Relaxed structures from a DFT study of H2 adsorbed on Mo(110) precovered with 10.7 O per nm²

They can include metastable forms and reference structures, such as a clean host or a free molecule. Learned potentials proposed many of the starting structures, and made any amorphous part.

A slab (H2Mo64O12), relaxed in rev-vdW-DF2 with the first 32 atoms held:
78
Lattice="10.9074 0 0 -3.6358 10.2836 0 0 0 22.5" pbc="T T F"
Mo 0 0 6
Mo 2.727 0 6
Mo 5.454 0 6
Mo 8.181 0 6
Mo -0.909 2.571 6
Mo 1.818 2.571 6
Mo 4.545 2.571 6
Mo 7.272 2.571 6
Mo -1.818 5.142 6
Mo 0.909 5.142 6
Mo 3.636 5.142 6
Mo 6.363 5.142 6
Mo -2.727 7.713 6
Mo 0 7.713 6
Mo 2.727 7.713 6
Mo 5.454 7.713 6
Mo 0.909 1.285 8.226
Mo 3.636 1.285 8.226
Mo 6.363 1.285 8.226
Mo 9.089 1.285 8.226
Mo 0 3.856 8.226
Mo 2.727 3.856 8.226
Mo 5.454 3.856 8.226
Mo 8.181 3.856 8.226
Mo -0.909 6.427 8.226
Mo 1.818 6.427 8.226
Mo 4.545 6.427 8.226
Mo 7.272 6.427 8.226
Mo -1.818 8.998 8.226
Mo 0.909 8.998 8.226
Mo 3.636 8.998 8.226
Mo 6.363 8.998 8.226
Mo -0.008 0.029 10.445
Mo 7.327 2.534 10.443
Mo -0.912 2.604 10.44
Mo -1.814 5.172 10.448
Mo 1.824 2.549 10.486
Mo 4.595 2.503 10.49
Mo 0.915 5.133 10.473
Mo 3.658 5.068 10.467
Mo 6.408 5.122 10.489
Mo 0.006 7.708 10.466
Mo 2.752 7.651 10.473
Mo 5.468 7.696 10.451
Mo 8.17 7.727 10.483
Mo 1.852 10.223 10.482
Mo -0.905 10.26 10.494
Mo 4.587 10.26 10.458
Mo 5.656 3.569 12.643
Mo 6.498 0.858 12.687
Mo 3.77 1.193 12.75
Mo 0.936 1.393 12.669
Mo 9.092 1.561 12.681
Mo 2.839 3.724 12.739
Mo 0.07 3.946 12.661
Mo 8.298 4.095 12.702
Mo 4.591 6.043 12.681
Mo 1.892 6.306 12.737
Mo -0.86 6.544 12.695
Mo 7.181 6.669 12.712
Mo 3.744 8.609 12.706
Mo 1.006 8.866 12.743
Mo -1.808 9.124 12.69
Mo 6.364 9.242 12.669
O 7.316 2.559 13.641
O 5.575 7.583 13.673
O 4.695 10.211 13.668
O 5.066 0.214 13.944
O 2.238 0.437 13.877
O 4.243 2.839 13.89
O 1.322 2.966 13.896
O 3.233 5.344 13.944
O 0.397 5.516 13.903
O 8.502 5.716 13.853
O 2.322 7.914 13.944
O -0.536 8.169 13.912
H 10.138 1.961 15.744
H 9.474 1.613 15.827

A slab (H2Mo64O12), relaxed in rev-vdW-DF2 with the first 32 atoms held:
78
Lattice="10.9074 0 0 -3.6358 10.2836 0 0 0 22.5" pbc="T T F"
Mo 0 0 6
Mo 2.727 0 6
Mo 5.454 0 6
Mo 8.181 0 6
Mo -0.909 2.571 6
Mo 1.818 2.571 6
Mo 4.545 2.571 6
Mo 7.272 2.571 6
Mo -1.818 5.142 6
Mo 0.909 5.142 6
Mo 3.636 5.142 6
Mo 6.363 5.142 6
Mo -2.727 7.713 6
Mo 0 7.713 6
Mo 2.727 7.713 6
Mo 5.454 7.713 6
Mo 0.909 1.285 8.226
Mo 3.636 1.285 8.226
Mo 6.363 1.285 8.226
Mo 9.089 1.285 8.226
Mo 0 3.856 8.226
Mo 2.727 3.856 8.226
Mo 5.454 3.856 8.226
Mo 8.181 3.856 8.226
Mo -0.909 6.427 8.226
Mo 1.818 6.427 8.226
Mo 4.545 6.427 8.226
Mo 7.272 6.427 8.226
Mo -1.818 8.998 8.226
Mo 0.909 8.998 8.226
Mo 3.636 8.998 8.226
Mo 6.363 8.998 8.226
Mo 4.599 2.536 10.437
Mo 7.274 2.569 10.443
Mo 4.545 10.281 10.444
Mo 1.866 2.525 10.462
Mo -0.897 2.552 10.476
Mo -1.783 5.128 10.484
Mo 0.957 5.096 10.497
Mo 3.684 5.102 10.499
Mo 6.383 5.147 10.464
Mo -2.722 7.71 10.473
Mo 0.02 7.69 10.479
Mo 2.748 7.704 10.486
Mo 5.469 7.711 10.474
Mo -3.623 10.274 10.481
Mo -0.904 10.264 10.454
Mo 1.816 10.282 10.455
Mo 2.938 3.71 12.649
Mo 8.31 3.894 12.636
Mo 0.901 8.861 12.645
Mo 3.588 1.082 12.737
Mo 0.946 1.206 12.658
Mo 6.344 1.28 12.68
Mo 9.089 1.322 12.652
Mo 0.228 3.76 12.746
Mo 5.753 3.954 12.746
Mo -0.788 6.348 12.74
Mo 1.938 6.296 12.736
Mo 4.653 6.398 12.724
Mo 7.401 6.455 12.723
Mo -1.805 8.874 12.713
Mo 3.593 8.963 12.655
Mo 6.318 9.004 12.754
O 4.68 2.5 13.675
O 9.615 2.934 13.827
O 2.219 0.289 13.914
O 10.385 0.405 13.852
O 3.265 5.293 13.858
O 0.549 5.367 13.921
O 5.992 5.506 13.941
O 8.688 5.457 13.894
O -0.461 7.992 13.908
O 2.229 8.004 13.856
O 4.889 8.081 13.894
O 7.665 8.071 13.941
H 6.47 0.619 14.511
H 7.005 1.263 14.519

A slab (H2Mo64O12), relaxed in rev-vdW-DF2 with the first 32 atoms held:
78
Lattice="10.9074 0 0 -3.6358 10.2836 0 0 0 22.5" pbc="T T F"
Mo 0 0 6
Mo 2.727 0 6
Mo 5.454 0 6
Mo 8.181 0 6
Mo -0.909 2.571 6
Mo 1.818 2.571 6
Mo 4.545 2.571 6
Mo 7.272 2.571 6
Mo -1.818 5.142 6
Mo 0.909 5.142 6
Mo 3.636 5.142 6
Mo 6.363 5.142 6
Mo -2.727 7.713 6
Mo 0 7.713 6
Mo 2.727 7.713 6
Mo 5.454 7.713 6
Mo 0.909 1.285 8.226
Mo 3.636 1.285 8.226
Mo 6.363 1.285 8.226
Mo 9.089 1.285 8.226
Mo 0 3.856 8.226
Mo 2.727 3.856 8.226
Mo 5.454 3.856 8.226
Mo 8.181 3.856 8.226
Mo -0.909 6.427 8.226
Mo 1.818 6.427 8.226
Mo 4.545 6.427 8.226
Mo 7.272 6.427 8.226
Mo -1.818 8.998 8.226
Mo 0.909 8.998 8.226
Mo 3.636 8.998 8.226
Mo 6.363 8.998 8.226
Mo 8.193 0.001 10.434
Mo 7.262 2.576 10.445
Mo 6.371 5.142 10.431
Mo 5.47 7.728 10.443
Mo 5.452 0.006 10.465
Mo 1.843 2.534 10.472
Mo 4.576 2.559 10.491
Mo 10 2.553 10.481
Mo -1.805 5.122 10.495
Mo 0.956 5.106 10.492
Mo 3.696 5.127 10.451
Mo -2.714 7.703 10.472
Mo 0.04 7.674 10.496
Mo 2.772 7.697 10.489
Mo -3.632 10.275 10.459
Mo -0.902 10.263 10.471
Mo 7.349 6.486 12.644
Mo 0.943 8.863 12.64
Mo 3.622 8.992 12.65
Mo 0.97 1.185 12.709
Mo 6.43 1.249 12.69
Mo 9.104 1.37 12.655
Mo 2.746 3.609 12.682
Mo 0.108 3.797 12.737
Mo 5.485 3.922 12.681
Mo 8.189 3.939 12.666
Mo 1.978 6.187 12.736
Mo -0.775 6.371 12.744
Mo 4.769 6.484 12.693
Mo -1.784 8.899 12.724
Mo 6.369 9.073 12.72
Mo 3.681 1.012 12.834
O 3.814 5.006 13.724
O 4.926 2.275 13.764
O 2.281 7.93 13.803
O 10.351 0.432 13.903
O 1.412 2.82 13.929
O 9.497 2.992 13.851
O 0.53 5.423 13.938
O 8.612 5.535 13.867
O -0.422 8.019 13.904
O 4.95 8.096 13.881
O 7.671 8.064 13.893
O 2.276 0.248 13.951
H 6.74 0.58 14.488
H 7.216 1.276 14.469

A slab (H2Mo64O12), relaxed in rev-vdW-DF2 with the first 32 atoms held:
78
Lattice="10.9074 0 0 -3.6358 10.2836 0 0 0 22.5" pbc="T T F"
Mo 0 0 6
Mo 2.727 0 6
Mo 5.454 0 6
Mo 8.181 0 6
Mo -0.909 2.571 6
Mo 1.818 2.571 6
Mo 4.545 2.571 6
Mo 7.272 2.571 6
Mo -1.818 5.142 6
Mo 0.909 5.142 6
Mo 3.636 5.142 6
Mo 6.363 5.142 6
Mo -2.727 7.713 6
Mo 0 7.713 6
Mo 2.727 7.713 6
Mo 5.454 7.713 6
Mo 0.909 1.285 8.226
Mo 3.636 1.285 8.226
Mo 6.363 1.285 8.226
Mo 9.089 1.285 8.226
Mo 0 3.856 8.226
Mo 2.727 3.856 8.226
Mo 5.454 3.856 8.226
Mo 8.181 3.856 8.226
Mo -0.909 6.427 8.226
Mo 1.818 6.427 8.226
Mo 4.545 6.427 8.226
Mo 7.272 6.427 8.226
Mo -1.818 8.998 8.226
Mo 0.909 8.998 8.226
Mo 3.636 8.998 8.226
Mo 6.363 8.998 8.226
Mo 7.302 2.554 10.445
Mo -1.792 5.13 10.438
Mo 5.485 7.696 10.446
Mo -3.61 10.271 10.438
Mo -0.892 2.563 10.472
Mo 1.841 2.556 10.475
Mo 4.581 2.55 10.499
Mo 0.921 5.131 10.487
Mo 3.669 5.119 10.478
Mo 6.403 5.12 10.472
Mo -2.71 7.706 10.473
Mo 0.023 7.698 10.475
Mo 2.763 7.692 10.498
Mo -0.897 10.273 10.487
Mo 1.851 10.261 10.477
Mo 4.584 10.262 10.472
Mo 9.153 1.242 12.57
Mo 7.337 6.384 12.57
Mo 6.481 1.118 12.731
Mo 3.73 1.206 12.732
Mo 0.932 1.318 12.739
Mo 5.548 3.73 12.666
Mo 2.819 3.79 12.737
Mo 8.247 3.801 12.726
Mo 0.09 3.885 12.659
Mo 1.913 6.349 12.733
Mo 4.664 6.26 12.732
Mo -0.885 6.46 12.739
Mo 1.001 8.931 12.737
Mo 3.729 8.872 12.665
Mo 6.429 8.942 12.728
Mo -1.729 9.025 12.66
O 5.08 0.274 13.92
O 10.386 0.331 13.854
O 2.259 0.351 13.887
O 6.93 2.768 13.863
O 1.339 2.944 13.903
O 4.171 2.876 13.885
O 3.263 5.416 13.92
O 0.443 5.493 13.887
O 8.568 5.473 13.855
O 5.11 7.911 13.863
O 2.352 8.018 13.885
O -0.478 8.086 13.903
H 9.836 2.554 16.012
H 9.118 2.766 16.088

A slab (H2Mo64O12), relaxed in rev-vdW-DF2 with the first 32 atoms held:
78
Lattice="10.9074 0 0 -3.6358 10.2836 0 0 0 22.5" pbc="T T F"
Mo 0 0 6
Mo 2.727 0 6
Mo 5.454 0 6
Mo 8.181 0 6
Mo -0.909 2.571 6
Mo 1.818 2.571 6
Mo 4.545 2.571 6
Mo 7.272 2.571 6
Mo -1.818 5.142 6
Mo 0.909 5.142 6
Mo 3.636 5.142 6
Mo 6.363 5.142 6
Mo -2.727 7.713 6
Mo 0 7.713 6
Mo 2.727 7.713 6
Mo 5.454 7.713 6
Mo 0.909 1.285 8.226
Mo 3.636 1.285 8.226
Mo 6.363 1.285 8.226
Mo 9.089 1.285 8.226
Mo 0 3.856 8.226
Mo 2.727 3.856 8.226
Mo 5.454 3.856 8.226
Mo 8.181 3.856 8.226
Mo -0.909 6.427 8.226
Mo 1.818 6.427 8.226
Mo 4.545 6.427 8.226
Mo 7.272 6.427 8.226
Mo -1.818 8.998 8.226
Mo 0.909 8.998 8.226
Mo 3.636 8.998 8.226
Mo 6.363 8.998 8.226
Mo 7.281 2.553 10.43
Mo 6.359 5.141 10.437
Mo 5.461 7.722 10.448
Mo 4.581 10.266 10.408
Mo 2.734 0.003 10.484
Mo 5.462 0.016 10.461
Mo -0.902 2.553 10.479
Mo 1.838 2.555 10.477
Mo 4.554 2.574 10.504
Mo -1.809 5.124 10.486
Mo 0.941 5.115 10.488
Mo 3.685 5.142 10.468
Mo -2.718 7.704 10.478
Mo 0.031 7.69 10.494
Mo 2.767 7.704 10.486
Mo -3.629 10.277 10.464
Mo 6.476 1.221 12.568
Mo 7.307 6.465 12.637
Mo 0.918 8.916 12.645
Mo 3.618 8.963 12.649
Mo 0.982 1.222 12.704
Mo 9.093 1.364 12.656
Mo 0.098 3.815 12.729
Mo 2.76 3.753 12.7
Mo 5.553 3.793 12.672
Mo 8.202 3.938 12.653
Mo -0.807 6.382 12.736
Mo -1.802 8.918 12.727
Mo 6.347 9.07 12.724
Mo 1.888 6.252 12.751
Mo 4.72 6.384 12.768
Mo 3.716 1.041 12.878
O 5.119 2.115 13.807
O 4.125 4.775 13.831
O 2.264 7.945 13.813
O 2.273 0.273 13.948
O 10.368 0.43 13.885
O 1.448 2.868 13.905
O 9.485 2.978 13.852
O 8.589 5.547 13.863
O -0.439 8.042 13.9
O 4.943 8.039 13.864
O 7.653 8.059 13.878
O 0.488 5.446 13.952
H 7.568 0.868 15.478
H 6.838 0.693 15.558

A slab (H2Mo64O12), relaxed in rev-vdW-DF2 with the first 32 atoms held:
78
Lattice="10.9074 0 0 -3.6358 10.2836 0 0 0 22.5" pbc="T T F"
Mo 0 0 6
Mo 2.727 0 6
Mo 5.454 0 6
Mo 8.181 0 6
Mo -0.909 2.571 6
Mo 1.818 2.571 6
Mo 4.545 2.571 6
Mo 7.272 2.571 6
Mo -1.818 5.142 6
Mo 0.909 5.142 6
Mo 3.636 5.142 6
Mo 6.363 5.142 6
Mo -2.727 7.713 6
Mo 0 7.713 6
Mo 2.727 7.713 6
Mo 5.454 7.713 6
Mo 0.909 1.285 8.226
Mo 3.636 1.285 8.226
Mo 6.363 1.285 8.226
Mo 9.089 1.285 8.226
Mo 0 3.856 8.226
Mo 2.727 3.856 8.226
Mo 5.454 3.856 8.226
Mo 8.181 3.856 8.226
Mo -0.909 6.427 8.226
Mo 1.818 6.427 8.226
Mo 4.545 6.427 8.226
Mo 7.272 6.427 8.226
Mo -1.818 8.998 8.226
Mo 0.909 8.998 8.226
Mo 3.636 8.998 8.226
Mo 6.363 8.998 8.226
Mo 1.862 2.514 10.441
Mo -0.906 10.282 10.438
Mo 5.446 0.014 10.477
Mo -0.861 2.539 10.488
Mo 4.534 2.573 10.454
Mo 7.273 2.563 10.486
Mo -1.753 5.119 10.489
Mo 0.98 5.097 10.472
Mo 3.682 5.127 10.473
Mo 6.398 5.149 10.457
Mo -2.704 7.696 10.471
Mo 0.023 7.698 10.478
Mo 2.747 7.695 10.49
Mo 5.454 7.719 10.47
Mo 4.549 10.271 10.47
Mo 7.253 10.262 10.451
Mo 6.306 1.292 12.6
Mo 8.353 3.865 12.646
Mo -1.828 8.872 12.636
Mo 0.856 8.942 12.648
Mo 0.866 0.971 12.673
Mo 0.255 3.714 12.659
Mo 2.926 3.963 12.715
Mo 1.934 6.388 12.679
Mo 7.404 6.402 12.719
Mo 4.706 6.456 12.719
Mo 6.361 8.909 12.721
Mo 3.487 1.191 12.76
Mo 9.029 1.263 12.751
Mo 5.706 3.944 12.751
Mo -0.709 6.273 12.756
Mo 3.595 9.015 12.755
O 4.931 2.4 13.738
O 1.847 2.531 13.67
O 9.67 2.925 13.82
O 10.369 0.286 13.918
O 7.55 0.429 13.902
O 8.755 5.429 13.889
O 3.247 5.509 13.915
O 6.016 5.494 13.944
O -0.49 7.974 13.853
O 2.158 8.034 13.861
O 7.735 8.032 13.904
O 4.928 8.083 13.943
H 3.109 0.494 14.725
H 3.894 0.485 14.745

A slab (Mo64O12), relaxed in rev-vdW-DF2 with the first 32 atoms held:
76
Lattice="10.9074 0 0 -3.6358 10.2836 0 0 0 22.5" pbc="T T F"
Mo 0 0 6
Mo 2.727 0 6
Mo 5.454 0 6
Mo 8.181 0 6
Mo -0.909 2.571 6
Mo 1.818 2.571 6
Mo 4.545 2.571 6
Mo 7.272 2.571 6
Mo -1.818 5.142 6
Mo 0.909 5.142 6
Mo 3.636 5.142 6
Mo 6.363 5.142 6
Mo -2.727 7.713 6
Mo 0 7.713 6
Mo 2.727 7.713 6
Mo 5.454 7.713 6
Mo 0.909 1.285 8.226
Mo 3.636 1.285 8.226
Mo 6.363 1.285 8.226
Mo 9.089 1.285 8.226
Mo 0 3.856 8.226
Mo 2.727 3.856 8.226
Mo 5.454 3.856 8.226
Mo 8.181 3.856 8.226
Mo -0.909 6.427 8.226
Mo 1.818 6.427 8.226
Mo 4.545 6.427 8.226
Mo 7.272 6.427 8.226
Mo -1.818 8.998 8.226
Mo 0.909 8.998 8.226
Mo 3.636 8.998 8.226
Mo 6.363 8.998 8.226
Mo 4.576 2.556 10.445
Mo 4.57 10.263 10.419
Mo 5.463 0.005 10.46
Mo 1.855 2.527 10.454
Mo -0.902 2.552 10.474
Mo 7.264 2.561 10.456
Mo -1.79 5.126 10.484
Mo 0.948 5.101 10.493
Mo 3.675 5.111 10.491
Mo 6.372 5.138 10.475
Mo -2.718 7.71 10.473
Mo 0.022 7.698 10.479
Mo 2.75 7.706 10.486
Mo 5.47 7.71 10.478
Mo -3.623 10.273 10.482
Mo -0.9 10.278 10.457
Mo 6.401 1.225 12.558
Mo 2.868 3.762 12.626
Mo 8.276 3.887 12.641
Mo 0.9 8.88 12.642
Mo 0.959 1.214 12.653
Mo 9.09 1.319 12.665
Mo 0.206 3.762 12.746
Mo 1.928 6.32 12.74
Mo -0.795 6.357 12.734
Mo 4.657 6.388 12.713
Mo 7.396 6.459 12.722
Mo -1.8 8.894 12.71
Mo 3.597 8.978 12.677
Mo 3.637 1.143 12.759
Mo 5.73 3.906 12.819
Mo 6.316 9.011 12.76
O 5.011 2.27 13.749
O 9.607 2.935 13.827
O 2.256 0.31 13.899
O 10.406 0.409 13.85
O 3.258 5.29 13.856
O 0.535 5.381 13.917
O 5.995 5.495 13.94
O 8.681 5.455 13.885
O -0.46 8.005 13.9
O 2.228 8.015 13.859
O 4.897 8.068 13.891
O 7.674 8.075 13.933
